Relaxed surfaces of NiRhPt2 (P4/mmm)

Miller indices refer to the conventional cell with roughly a = 2.7 Å, c = 7.5 Å. A slab's termination, or an adsorbate's site, needn't be the most stable one. Unless it was free, the lattice is the bulk crystal's, which may come from another functional.

A (102) slab (5 Ni, 10 Pt and 5 Rh atoms, net moment 15.2 μB), relaxed in r2SCAN:
20
Lattice="2.717 0 0 0 9.2937 0 0 0 23.2731" pbc="T T F"
Pt 1.358 0.666 7.187
Rh 0 3.046 7.25
Pt 1.358 5.472 7.295
Ni 0 7.671 7.262
Rh 0 1.457 9.412
Ni 0 6.092 9.409
Pt 1.358 8.359 9.4
Pt 1.358 3.837 9.496
Ni 0 4.528 11.637
Pt 1.358 6.761 11.564
Rh 0 9.175 11.637
Pt 1.358 2.295 11.709
Pt 1.358 5.219 13.777
Pt 1.358 0.697 13.873
Ni 0 2.964 13.864
Rh 0 7.599 13.861
Ni 0 1.385 16.011
Pt 1.358 3.584 15.979
Rh 0 6.01 16.023
Pt 1.358 8.39 16.086

A (101) slab (10 Ni, 20 Pt and 10 Rh atoms, net moment 29.3 μB), relaxed in r2SCAN:
40
Lattice="2.717 0 0 0 16.0284 0 0 0 27.1203" pbc="T T F"
Ni 0 15.889 7.455
Pt 1.358 13.797 7.865
Pt 1.358 5.903 7.954
Rh 0 3.623 8.484
Rh 0 11.523 8.473
Pt 1.358 1.353 8.982
Pt 1.358 9.257 9.024
Ni 0 7.125 9.734
Ni 0 15.103 9.709
Pt 1.358 12.923 10.425
Pt 1.358 4.948 10.46
Rh 0 2.602 11.015
Rh 0 10.591 10.978
Pt 1.358 0.288 11.587
Pt 1.358 8.272 11.624
Ni 0 6.162 12.329
Ni 0 14.179 12.262
Pt 1.358 12.008 12.932
Pt 1.358 4.03 12.975
Rh 0 1.704 13.56
Rh 0 9.719 13.56
Pt 1.358 15.407 14.145
Pt 1.358 7.429 14.188
Ni 0 13.275 14.792
Ni 0 5.258 14.859
Pt 1.358 3.121 15.534
Pt 1.358 11.165 15.496
Rh 0 0.806 16.106
Rh 0 8.846 16.142
Pt 1.358 6.514 16.696
Pt 1.358 14.49 16.661
Ni 0 4.335 17.411
Ni 0 12.312 17.386
Pt 1.358 2.056 18.139
Pt 1.358 10.181 18.097
Rh 0 7.914 18.648
Rh 0 15.814 18.637
Pt 1.358 13.534 19.166
Pt 1.358 5.64 19.255
Ni 0 3.548 19.665

A (103) slab (6 Ni, 12 Pt and 6 Rh atoms, net moment 17.8 μB), relaxed in r2SCAN with the first 10 atoms held:
24
Lattice="2.717 0 0 0 11.1032 0 0 0 25.0215" pbc="T T F"
Pt 1.358 4.905 10.472
Ni 0 7.114 10.86
Pt 1.358 9.324 11.248
Rh 0 0.565 11.782
Pt 1.358 2.91 12.317
Ni 0 5.12 12.705
Pt 1.358 7.329 13.093
Rh 0 9.674 13.627
Pt 1.358 0.916 14.162
Ni 0 3.125 14.55
Ni 0 0.205 7.301
Pt 1.358 2.352 7.583
Rh 0 4.603 8.127
Pt 1.358 6.946 8.656
Ni 0 9.078 8.965
Pt 1.358 0.171 9.412
Rh 0 2.565 9.931
Pt 1.358 5.368 14.926
Rh 0 7.74 15.467
Pt 1.358 10.066 16.057
Ni 0 1.179 16.381
Pt 1.358 3.332 16.76
Rh 0 5.64 17.272
Pt 1.358 7.889 17.746

A (100) slab (8 Ni, 16 Pt and 8 Rh atoms, net moment 24.2 μB), relaxed in r2SCAN:
32
Lattice="2.717 0 0 0 15.0792 0 0 0 25.2078" pbc="T T F"
Rh 0 3.89 7.294
Ni 0 0.005 7.437
Pt 1.358 1.885 8.43
Pt 1.358 13.249 8.525
Pt 1.358 5.802 8.554
Pt 1.358 9.226 8.624
Rh 0 11.251 9.778
Rh 0 3.815 9.907
Ni 0 7.528 9.932
Ni 0 15.066 9.852
Pt 1.358 1.777 11.211
Pt 1.358 13.188 11.22
Pt 1.358 5.804 11.316
Pt 1.358 9.333 11.31
Ni 0 15.063 12.514
Rh 0 3.754 12.584
Rh 0 11.294 12.624
Ni 0 7.523 12.694
Pt 1.358 1.793 13.898
Pt 1.358 13.343 13.892
Pt 1.358 5.649 13.988
Pt 1.358 9.316 13.996
Rh 0 11.355 15.301
Ni 0 15.067 15.276
Rh 0 3.711 15.43
Ni 0 7.526 15.355
Pt 1.358 1.686 16.584
Pt 1.358 5.709 16.683
Pt 1.358 13.341 16.654
Pt 1.358 9.425 16.778
Ni 0 7.545 17.77
Rh 0 11.43 17.913
